Pt2PbSi2 (P63/mmc)

This crystal was modelled from Pt2SnSi2 (P63/mmc; itself a constructed crystal) by replacing Sn by Pb.

r2SCAN: meta-GGA DFT (our DFT code), gave the structure
HSE06: hybrid DFT (our DFT code), relaxed for itself
MACE-MPA-0: machine-learned potential, relaxed for itself
LDA: plane-wave DFT (our DFT code), relaxed for itself

Computing times, on virtual CPUs of a shared AMD EPYC server
Method | k-points | One run
r2SCAN (our DFT code) | 9×9×3 | 52 s on 1 CPU
r2SCAN (VASP) | 9×9×3 | not given
LDA (our DFT code) | 9×9×3 | 15 s on 1 CPU
r2SCAN+SOC (our DFT code) | 9×9×3 | 48 s on 2 CPUs
HSE06 (our DFT code) | 9×9×3 | 34 s on 8 CPUs
HSE03+SOC (our DFT code) | 9×9×3 | 3.5 min on 16 CPUs
MACE-MPA-0 | n/a | under 1 s on 1 CPU
One run is the wall time to compute the 10-atom cell from scratch, at fixed geometry with those k-points, plus any analysis of its bands, orbitals and charges, which differs between methods.

HSE06 tends to make a metal's bands too wide and its moments too large, so a GGA is often nearer to measurement. The density of states is a broadened average over interpolated bands, and can be 20% or more from the value at the Fermi level itself.

Property | r2SCAN | HSE06 | MACE-MPA-0 | LDA
Formation energy (eV/atom) | −0.450 | −0.503 | −0.448 | −0.467
Volume per atom (Å³) | 18.64 | 18.35 | 18.67 | 17.98
Bulk modulus (GPa) | n/a | n/a | 106 | n/a
Density of states at E_F (states/eV per atom) | 0.32 | 0.27 | n/a | 0.33

It has no band gap in r2SCAN. It has none in HSE06 or HSE03+SOC either.

At 0 K, MACE-MPA-0 finds no imaginary vibration in a supercell of 40 atoms.

data_Pt2PbSi2
_symmetry_space_group_name_H-M 'P63/mmc'
_symmetry_Int_Tables_number 194
_cell_length_a 4.066
_cell_length_b 4.066
_cell_length_c 13.016
_cell_angle_alpha 90
_cell_angle_beta 90
_cell_angle_gamma 120
loop_
_atom_site_label
_atom_site_fract_x
_atom_site_fract_y
_atom_site_fract_z
Si1 0.6667 0.3333 0.0641
Pb1 0 0 0.25
Pt1 0.3333 0.6667 0.1195